Relaxed structures from a DFT study of CH2 adsorbed on fluorinated α-Al2O3(0001), with 15.3 bridging F per nm²

They can include metastable forms and reference structures, such as a clean host or a free molecule. Learned potentials proposed many of the starting structures, and made any amorphous part.

A slab (Al42CF42H2O42, net moment 2 μB), relaxed in r2SCAN+rVV10 with the first 28 atoms held:
129
Lattice="12.5758 0 0 -6.2879 10.891 0 0 0 23" pbc="T T F"
F 10.91 0.639 5
F 1.387 1.123 5.001
F 3.873 1.349 5.001
F 6.419 2.195 5.001
F 9.472 2.679 5
F -0.618 2.905 5
F 1.928 3.751 5
F 4.981 4.235 5
F 7.466 4.461 5
F -2.563 5.307 5
F 0.489 5.791 5
F 2.975 6.017 5
F 5.521 6.863 5
F -4.002 7.347 5
F -1.516 7.573 5
F 1.03 8.419 5.001
F 4.082 8.903 5
F 6.568 9.129 5
F -3.462 9.975 5
F -0.409 10.459 5
F 2.077 10.684 5
Al 5.391 1.038 5.824
Al 0.899 2.593 5.824
Al 8.984 4.149 5.824
Al 4.492 5.705 5.824
Al 0.001 7.261 5.824
Al -4.49 8.817 5.824
Al 3.594 10.373 5.824
Al 2.696 0.519 6.153
Al 10.78 2.075 6.152
Al 6.289 3.631 6.153
Al 1.797 5.186 6.152
Al -2.694 6.742 6.152
Al 5.39 8.298 6.152
Al 0.899 9.854 6.153
O 4.28 0.076 7.066
O 6.778 0.556 7.066
O 9.605 0.924 7.066
O -0.212 1.632 7.066
O 2.287 2.112 7.066
O 5.114 2.48 7.066
O 7.873 3.188 7.066
O 10.371 3.668 7.066
O 0.622 4.036 7.066
O 3.382 4.744 7.066
O 5.88 5.224 7.066
O 8.706 5.592 7.066
O -1.11 6.3 7.066
O 1.389 6.779 7.066
O 4.215 7.147 7.066
O 6.975 7.856 7.065
O -3.103 8.336 7.066
O -0.276 8.703 7.066
O 2.483 9.412 7.066
O 4.982 9.891 7.066
O -4.768 10.259 7.066
Al 0.001 0 7.881
Al 8.086 1.556 7.88
Al 3.594 3.112 7.881
Al -0.897 4.668 7.881
Al 7.187 6.224 7.88
Al 2.696 7.779 7.881
Al -1.796 9.335 7.881
Al 5.391 1.038 8.426
Al 0.899 2.593 8.426
Al 8.984 4.149 8.425
Al 4.492 5.705 8.426
Al 0.001 7.261 8.425
Al -4.491 8.817 8.425
Al 3.594 10.372 8.425
O 8.361 0.112 9.241
O 11.188 0.482 9.241
O 1.113 0.961 9.242
O 3.87 1.669 9.242
O 6.697 2.039 9.243
O 9.197 2.517 9.241
O -0.621 3.224 9.241
O 2.206 3.594 9.242
O 4.706 4.073 9.242
O 7.463 4.78 9.242
O -2.285 5.15 9.241
O 0.214 5.629 9.242
O 2.972 6.336 9.242
O 5.799 6.706 9.242
O 8.299 7.185 9.24
O -1.519 7.892 9.241
O 1.307 8.262 9.242
O 3.807 8.74 9.242
O 6.565 9.448 9.242
O -3.184 9.818 9.242
O -0.684 10.296 9.242
Al 2.696 0.519 10.163
Al 10.78 2.074 10.162
Al 6.288 3.631 10.162
Al 1.797 5.186 10.163
Al -2.694 6.743 10.159
Al 5.39 8.299 10.163
Al 0.899 9.853 10.163
Al 0.001 0 10.477
Al 8.085 1.554 10.475
Al 3.594 3.112 10.477
Al -0.898 4.667 10.478
Al 7.186 6.225 10.475
Al 2.696 7.779 10.477
Al -1.796 9.336 10.476
F 7.056 0.401 11.31
F 9.599 1.243 11.311
F -0.485 1.469 11.31
F 2.565 1.957 11.311
F 5.11 2.799 11.31
F 7.602 3.024 11.313
F -1.929 3.512 11.306
F 0.617 4.354 11.311
F 3.108 4.581 11.31
F 6.161 5.068 11.312
F 8.702 5.91 11.307
F -1.384 6.137 11.311
F 1.666 6.625 11.31
F 4.211 7.466 11.31
F 6.702 7.693 11.31
F -2.824 8.179 11.311
F -0.282 9.021 11.311
F 2.21 9.248 11.31
F 5.259 9.736 11.31
F -4.772 10.577 11.31
F -2.282 10.803 11.311
H 8.914 4.064 13.55
H -2.619 5.695 13.977
C 9.489 4.742 14.161

A slab (Al42CF42H2O42, net moment 2 μB), relaxed in r2SCAN+rVV10 with the first 28 atoms held:
129
Lattice="12.5758 0 0 -6.2879 10.891 0 0 0 23" pbc="T T F"
F 10.91 0.639 5
F 1.387 1.123 5.001
F 3.873 1.349 5.001
F 6.419 2.195 5.001
F 9.472 2.679 5
F -0.618 2.905 5
F 1.928 3.751 5
F 4.981 4.235 5
F 7.466 4.461 5
F -2.563 5.307 5
F 0.489 5.791 5
F 2.975 6.017 5
F 5.521 6.863 5
F -4.002 7.347 5
F -1.516 7.573 5
F 1.03 8.419 5.001
F 4.082 8.903 5
F 6.568 9.129 5
F -3.462 9.975 5
F -0.409 10.459 5
F 2.077 10.684 5
Al 5.391 1.038 5.824
Al 0.899 2.593 5.824
Al 8.984 4.149 5.824
Al 4.492 5.705 5.824
Al 0.001 7.261 5.824
Al -4.49 8.817 5.824
Al 3.594 10.373 5.824
Al 2.696 0.519 6.153
Al 10.78 2.075 6.152
Al 6.289 3.631 6.153
Al 1.797 5.186 6.152
Al -2.694 6.742 6.152
Al 5.39 8.298 6.152
Al 0.899 9.854 6.153
O 4.28 0.076 7.066
O 6.778 0.556 7.066
O 9.605 0.924 7.066
O -0.212 1.632 7.066
O 2.287 2.112 7.066
O 5.113 2.48 7.066
O 7.873 3.188 7.066
O 10.371 3.668 7.066
O 0.622 4.036 7.065
O 3.382 4.744 7.066
O 5.88 5.224 7.066
O 8.706 5.591 7.066
O -1.11 6.3 7.066
O 1.389 6.78 7.066
O 4.215 7.147 7.066
O 6.975 7.856 7.065
O -3.103 8.336 7.066
O -0.276 8.703 7.066
O 2.483 9.412 7.066
O 4.982 9.891 7.066
O -4.767 10.259 7.066
Al 0.001 0 7.881
Al 8.085 1.556 7.881
Al 3.594 3.112 7.88
Al -0.897 4.668 7.88
Al 7.187 6.224 7.88
Al 2.696 7.78 7.881
Al -1.796 9.335 7.881
Al 5.391 1.037 8.426
Al 0.899 2.593 8.425
Al 8.983 4.149 8.426
Al 4.492 5.705 8.425
Al 0.001 7.261 8.425
Al -4.49 8.817 8.425
Al 3.594 10.373 8.426
O 8.362 0.113 9.242
O 11.189 0.482 9.242
O 1.113 0.961 9.242
O 3.87 1.668 9.242
O 6.697 2.038 9.242
O 9.197 2.517 9.242
O -0.621 3.224 9.242
O 2.206 3.594 9.241
O 4.706 4.073 9.242
O 7.463 4.78 9.242
O -2.286 5.15 9.242
O 0.214 5.629 9.241
O 2.972 6.336 9.241
O 5.8 6.706 9.241
O 8.299 7.185 9.241
O -1.519 7.892 9.242
O 1.308 8.261 9.242
O 3.807 8.741 9.241
O 6.565 9.448 9.241
O -3.184 9.818 9.242
O -0.684 10.296 9.242
Al 2.696 0.518 10.163
Al 10.78 2.075 10.163
Al 6.289 3.63 10.162
Al 1.797 5.186 10.159
Al -2.693 6.742 10.163
Al 5.391 8.299 10.162
Al 0.9 9.854 10.164
Al 0.001 0 10.477
Al 8.085 1.556 10.477
Al 3.594 3.11 10.476
Al -0.897 4.667 10.476
Al 7.188 6.225 10.474
Al 2.696 7.78 10.477
Al -1.795 9.336 10.477
F 7.056 0.401 11.31
F 9.6 1.243 11.311
F -0.485 1.469 11.31
F 2.564 1.957 11.31
F 5.108 2.801 11.312
F 7.599 3.026 11.31
F -1.926 3.513 11.311
F 0.618 4.355 11.311
F 3.108 4.581 11.306
F 6.158 5.071 11.313
F 8.702 5.91 11.31
F -1.382 6.136 11.31
F 1.667 6.623 11.311
F 4.213 7.464 11.307
F 6.701 7.691 11.311
F -2.824 8.18 11.31
F -0.281 9.021 11.311
F 2.21 9.248 11.311
F 5.26 9.736 11.31
F -4.772 10.577 11.31
F -2.281 10.804 11.31
H 4.637 5.65 13.524
H 2.715 5.706 14.007
C 3.779 5.776 14.165

A slab (Al42CF42H2O42, net moment 2 μB), relaxed in r2SCAN+rVV10 with the first 28 atoms held:
129
Lattice="12.5758 0 0 -6.2879 10.891 0 0 0 23" pbc="T T F"
F 10.91 0.639 5
F 1.387 1.123 5.001
F 3.873 1.349 5.001
F 6.419 2.195 5.001
F 9.472 2.679 5
F -0.618 2.905 5
F 1.928 3.751 5
F 4.981 4.235 5
F 7.466 4.461 5
F -2.563 5.307 5
F 0.489 5.791 5
F 2.975 6.017 5
F 5.521 6.863 5
F -4.002 7.347 5
F -1.516 7.573 5
F 1.03 8.419 5.001
F 4.082 8.903 5
F 6.568 9.129 5
F -3.462 9.975 5
F -0.409 10.459 5
F 2.077 10.684 5
Al 5.391 1.038 5.824
Al 0.899 2.593 5.824
Al 8.984 4.149 5.824
Al 4.492 5.705 5.824
Al 0.001 7.261 5.824
Al -4.49 8.817 5.824
Al 3.594 10.373 5.824
Al 2.696 0.519 6.153
Al 10.78 2.075 6.152
Al 6.289 3.631 6.153
Al 1.797 5.186 6.152
Al -2.694 6.742 6.152
Al 5.39 8.298 6.152
Al 0.899 9.854 6.153
O 4.28 0.076 7.066
O 6.778 0.556 7.066
O 9.605 0.924 7.066
O -0.212 1.632 7.066
O 2.287 2.112 7.066
O 5.113 2.48 7.066
O 7.873 3.188 7.066
O 10.371 3.668 7.066
O 0.622 4.036 7.065
O 3.382 4.744 7.065
O 5.88 5.224 7.066
O 8.706 5.591 7.066
O -1.11 6.3 7.066
O 1.389 6.78 7.066
O 4.215 7.147 7.066
O 6.975 7.856 7.065
O -3.102 8.336 7.066
O -0.276 8.703 7.066
O 2.483 9.412 7.066
O 4.982 9.892 7.066
O -4.767 10.259 7.066
Al 0.001 0 7.881
Al 8.085 1.556 7.881
Al 3.594 3.112 7.88
Al -0.897 4.668 7.88
Al 7.187 6.224 7.88
Al 2.696 7.78 7.881
Al -1.796 9.335 7.881
Al 5.391 1.037 8.426
Al 0.899 2.593 8.425
Al 8.984 4.149 8.426
Al 4.492 5.705 8.425
Al 0.001 7.261 8.425
Al -4.49 8.817 8.425
Al 3.594 10.373 8.426
O 8.362 0.113 9.242
O 11.189 0.483 9.242
O 1.113 0.961 9.241
O 3.87 1.669 9.242
O 6.697 2.038 9.242
O 9.197 2.517 9.242
O -0.621 3.225 9.242
O 2.206 3.594 9.24
O 4.706 4.073 9.242
O 7.463 4.78 9.242
O -2.286 5.15 9.241
O 0.214 5.629 9.241
O 2.972 6.336 9.241
O 5.8 6.706 9.241
O 8.299 7.185 9.241
O -1.519 7.892 9.242
O 1.308 8.262 9.242
O 3.807 8.741 9.241
O 6.565 9.448 9.241
O -3.183 9.818 9.242
O -0.684 10.296 9.242
Al 2.696 0.518 10.163
Al 10.78 2.075 10.163
Al 6.289 3.63 10.162
Al 1.797 5.186 10.16
Al -2.693 6.743 10.163
Al 5.391 8.299 10.162
Al 0.9 9.854 10.164
Al 0.001 0 10.477
Al 8.085 1.556 10.477
Al 3.594 3.111 10.476
Al -0.897 4.668 10.476
Al 7.189 6.225 10.474
Al 2.696 7.78 10.477
Al -1.795 9.336 10.477
F 7.056 0.401 11.31
F 9.6 1.243 11.311
F -0.485 1.469 11.31
F 2.564 1.957 11.31
F 5.108 2.802 11.312
F 7.599 3.026 11.31
F -1.926 3.513 11.31
F 0.618 4.356 11.31
F 3.108 4.581 11.306
F 6.158 5.071 11.313
F 8.702 5.91 11.31
F -1.382 6.136 11.31
F 1.667 6.624 11.311
F 4.212 7.464 11.306
F 6.701 7.691 11.311
F -2.824 8.18 11.31
F -0.281 9.021 11.311
F 2.21 9.248 11.311
F 5.26 9.736 11.31
F -4.772 10.577 11.31
F -2.281 10.804 11.31
H 4.707 5.585 13.521
H 2.79 5.826 13.971
C 3.853 5.788 14.148

A slab (Al42CF42H2O42, net moment 2 μB), relaxed in r2SCAN+rVV10 with the first 28 atoms held:
129
Lattice="12.5758 0 0 -6.2879 10.891 0 0 0 23" pbc="T T F"
F 10.91 0.639 5
F 1.387 1.123 5.001
F 3.873 1.349 5.001
F 6.419 2.195 5.001
F 9.472 2.679 5
F -0.618 2.905 5
F 1.928 3.751 5
F 4.981 4.235 5
F 7.466 4.461 5
F -2.563 5.307 5
F 0.489 5.791 5
F 2.975 6.017 5
F 5.521 6.863 5
F -4.002 7.347 5
F -1.516 7.573 5
F 1.03 8.419 5.001
F 4.082 8.903 5
F 6.568 9.129 5
F -3.462 9.975 5
F -0.409 10.459 5
F 2.077 10.684 5
Al 5.391 1.038 5.824
Al 0.899 2.593 5.824
Al 8.984 4.149 5.824
Al 4.492 5.705 5.824
Al 0.001 7.261 5.824
Al -4.49 8.817 5.824
Al 3.594 10.373 5.824
Al 2.696 0.519 6.153
Al 10.78 2.075 6.152
Al 6.289 3.631 6.153
Al 1.797 5.186 6.152
Al -2.694 6.742 6.152
Al 5.391 8.298 6.152
Al 0.899 9.854 6.152
O 4.28 0.076 7.066
O 6.778 0.556 7.066
O 9.604 0.924 7.066
O -0.212 1.632 7.066
O 2.287 2.112 7.066
O 5.113 2.48 7.066
O 7.873 3.188 7.066
O 10.371 3.668 7.065
O 0.622 4.036 7.066
O 3.381 4.744 7.065
O 5.88 5.224 7.066
O 8.706 5.592 7.066
O -1.11 6.3 7.066
O 1.389 6.78 7.066
O 4.215 7.148 7.066
O 6.975 7.856 7.066
O -3.102 8.336 7.066
O -0.276 8.703 7.066
O 2.483 9.412 7.066
O 4.981 9.892 7.066
O -4.767 10.259 7.066
Al 0.001 0 7.88
Al 8.085 1.556 7.881
Al 3.594 3.112 7.881
Al -0.898 4.668 7.881
Al 7.187 6.224 7.883
Al 2.696 7.78 7.88
Al -1.796 9.335 7.881
Al 5.39 1.037 8.425
Al 0.899 2.593 8.426
Al 8.983 4.149 8.426
Al 4.493 5.705 8.426
Al 0.001 7.261 8.425
Al -4.491 8.816 8.425
Al 3.594 10.373 8.425
O 8.362 0.113 9.242
O 11.188 0.483 9.242
O 1.113 0.961 9.242
O 3.87 1.668 9.242
O 6.697 2.038 9.241
O 9.197 2.517 9.242
O -0.621 3.224 9.242
O 2.206 3.594 9.242
O 4.705 4.072 9.24
O 7.463 4.781 9.242
O -2.284 5.15 9.24
O 0.215 5.629 9.242
O 2.973 6.336 9.242
O 5.799 6.706 9.242
O 8.299 7.185 9.242
O -1.519 7.892 9.242
O 1.308 8.262 9.242
O 3.807 8.741 9.241
O 6.565 9.45 9.24
O -3.184 9.817 9.242
O -0.684 10.296 9.242
Al 2.695 0.518 10.162
Al 10.78 2.075 10.163
Al 6.288 3.63 10.162
Al 1.798 5.186 10.162
Al -2.694 6.742 10.16
Al 5.391 8.299 10.159
Al 0.899 9.854 10.163
Al 0 0.001 10.475
Al 8.085 1.557 10.477
Al 3.594 3.111 10.476
Al -0.897 4.668 10.476
Al 7.187 6.223 10.482
Al 2.696 7.78 10.476
Al -1.796 9.335 10.476
F 7.057 0.401 11.311
F 9.6 1.243 11.311
F -0.485 1.469 11.311
F 2.565 1.956 11.31
F 5.108 2.797 11.31
F 7.598 3.026 11.31
F -1.926 3.514 11.31
F 0.618 4.355 11.311
F 3.109 4.58 11.311
F 6.149 5.068 11.305
F 8.707 5.907 11.306
F -1.382 6.137 11.309
F 1.669 6.625 11.312
F 4.212 7.467 11.312
F 6.704 7.7 11.304
F -2.824 8.18 11.312
F -0.281 9.022 11.311
F 2.21 9.247 11.311
F 5.259 9.737 11.309
F -4.774 10.577 11.311
F -2.283 10.802 11.311
H 6.024 6.449 14.022
H 7.879 7.158 14.05
C 7.094 6.426 14.157

A slab (Al42CF42H2O42), relaxed in r2SCAN+rVV10 with the first 28 atoms held:
129
Lattice="12.5758 0 0 -6.2879 10.891 0 0 0 23" pbc="T T F"
F 10.91 0.639 5
F 1.387 1.123 5.001
F 3.873 1.349 5.001
F 6.419 2.195 5.001
F 9.472 2.679 5
F -0.618 2.905 5
F 1.928 3.751 5
F 4.981 4.235 5
F 7.466 4.461 5
F -2.563 5.307 5
F 0.489 5.791 5
F 2.975 6.017 5
F 5.521 6.863 5
F -4.002 7.347 5
F -1.516 7.573 5
F 1.03 8.419 5.001
F 4.082 8.903 5
F 6.568 9.129 5
F -3.462 9.975 5
F -0.409 10.459 5
F 2.077 10.684 5
Al 5.391 1.038 5.824
Al 0.899 2.593 5.824
Al 8.984 4.149 5.824
Al 4.492 5.705 5.824
Al 0.001 7.261 5.824
Al -4.49 8.817 5.824
Al 3.594 10.373 5.824
Al 0.899 9.852 6.15
Al 2.695 0.519 6.152
Al 10.782 2.078 6.155
Al 6.288 3.631 6.153
Al 1.795 5.185 6.154
Al -2.693 6.742 6.153
Al 5.391 8.298 6.151
O 4.28 0.078 7.064
O 6.777 0.556 7.061
O 9.605 0.928 7.066
O -0.213 1.635 7.068
O 2.287 2.111 7.064
O 5.114 2.481 7.066
O 7.876 3.187 7.069
O 10.373 3.67 7.078
O 0.618 4.031 7.072
O 3.382 4.744 7.064
O 5.882 5.223 7.065
O 8.709 5.59 7.069
O -1.114 6.297 7.072
O 1.388 6.779 7.063
O 4.217 7.147 7.065
O 6.975 7.855 7.064
O -3.104 8.337 7.062
O -0.274 8.704 7.06
O 2.485 9.412 7.064
O 4.981 9.892 7.063
O -4.769 10.26 7.064
Al 0 0.002 7.878
Al 8.081 1.55 7.871
Al 3.591 3.112 7.88
Al -0.892 4.672 7.911
Al 7.188 6.225 7.879
Al 2.695 7.778 7.878
Al -1.793 9.335 7.874
Al 5.387 1.039 8.422
Al 0.897 2.594 8.43
Al 8.987 4.147 8.429
Al 4.493 5.705 8.424
Al 0.001 7.255 8.425
Al -4.489 8.82 8.422
Al 3.597 10.37 8.423
O 8.356 0.11 9.226
O 11.19 0.48 9.233
O 1.113 0.96 9.237
O 3.871 1.673 9.239
O 6.701 2.038 9.234
O 2.208 3.595 9.237
O 4.709 4.074 9.239
O 7.467 4.777 9.246
O 0.21 5.619 9.232
O 2.972 6.339 9.235
O 5.803 6.703 9.241
O 8.302 7.184 9.236
O -1.523 7.909 9.218
O 1.307 8.26 9.236
O 3.809 8.74 9.239
O 6.566 9.444 9.238
O -3.185 9.826 9.236
O -0.683 10.301 9.236
O 9.206 2.527 9.273
O -0.628 3.22 9.27
O -2.294 5.133 9.28
Al -2.679 6.761 10.144
Al 2.694 0.525 10.161
Al 10.79 2.074 10.173
Al 6.286 3.629 10.158
Al 1.791 5.192 10.154
Al 5.392 8.295 10.161
Al 0.895 9.845 10.154
Al 8.08 1.535 10.459
Al 3.591 3.118 10.475
Al -0.917 4.637 10.549
Al 7.196 6.225 10.472
Al 2.699 7.78 10.473
Al -1.798 9.347 10.468
Al 6.291 10.882 10.468
F -1.309 6.247 11.239
F 7.051 0.392 11.302
F 9.602 1.174 11.28
F -0.486 1.459 11.293
F 2.562 1.962 11.306
F 5.108 2.8 11.306
F 7.59 2.995 11.317
F 0.65 4.364 11.307
F 3.121 4.594 11.297
F 6.178 5.064 11.315
F 8.719 5.926 11.31
F 1.669 6.632 11.304
F 4.213 7.463 11.307
F 6.706 7.69 11.308
F -2.838 8.198 11.293
F -0.286 9.02 11.301
F 2.209 9.25 11.302
F 5.262 9.732 11.306
F -4.771 10.578 11.306
F -2.279 10.814 11.305
C -1.984 3.648 12.015
H 9.645 3.127 12.11
H -2.279 4.643 12.37
F -1.132 3.142 13.008
